Relaxed point defects in Sc2Hf6N9 (P-31m)

Each is one defect in a periodic cell, named by the atoms that it adds and removes. Nearby atoms may have rearranged, and its site needn't be the most stable one. Unless it was free, the lattice is the bulk crystal's, which may come from another functional.

One interstitial He atom (HeHf18N27Sc6), relaxed in r2SCAN with the lattice free:
52
Lattice="-2.7677 -4.7939 7.8142 -5.5355 0 -7.8142 2.7677 -4.7939 -7.8142" pbc="T T T"
He -2.768 -4.794 -15.593
N -2.768 -4.794 -11.689
Hf -3.67 -6.357 -10.331
Hf -0.962 -4.794 -10.331
Hf -3.67 -3.23 -10.331
N -4.565 -7.906 -9.184
N -1.802 -6.466 -9.174
N -4.699 -4.794 -9.174
N 0.826 -4.794 -9.184
N -1.802 -3.121 -9.174
N -4.565 -1.681 -9.184
Sc -2.763 -7.987 -7.78
Sc -5.535 -6.387 -7.78
Sc -0.004 -6.394 -7.78
Sc -5.535 -3.201 -7.78
Sc -0.004 -3.193 -7.78
Sc -2.763 -1.6 -7.78
N -3.733 -6.467 -6.386
N -0.836 -4.794 -6.386
N -3.733 -3.121 -6.386
Hf -4.63 -8.019 -5.224
Hf -1.865 -6.358 -5.228
Hf -4.573 -4.794 -5.228
Hf 0.957 -4.794 -5.224
Hf -1.865 -3.23 -5.228
Hf -4.63 -1.568 -5.224
N -2.768 -7.989 -3.872
N -5.534 -6.391 -3.872
N -0.001 -6.391 -3.872
N -2.768 -4.794 -3.872
N -5.534 -3.196 -3.872
N -0.001 -3.197 -3.872
N -2.768 -1.599 -3.872
Hf -0.905 -8.02 -2.522
Hf -3.671 -6.358 -2.517
Hf -6.493 -4.794 -2.522
Hf -0.962 -4.794 -2.517
Hf -3.671 -3.23 -2.517
Hf -0.905 -1.568 -2.522
N -1.802 -6.466 -1.359
N -4.699 -4.794 -1.359
N -1.802 -3.121 -1.359
N -0.97 -7.907 1.439
N -3.734 -6.467 1.428
N -6.363 -4.794 1.439
N -0.836 -4.794 1.428
N -3.734 -3.121 1.428
N -0.97 -1.681 1.439
Hf -1.865 -6.357 2.587
Hf -4.573 -4.794 2.587
Hf -1.865 -3.231 2.587
N -2.768 -4.794 3.944
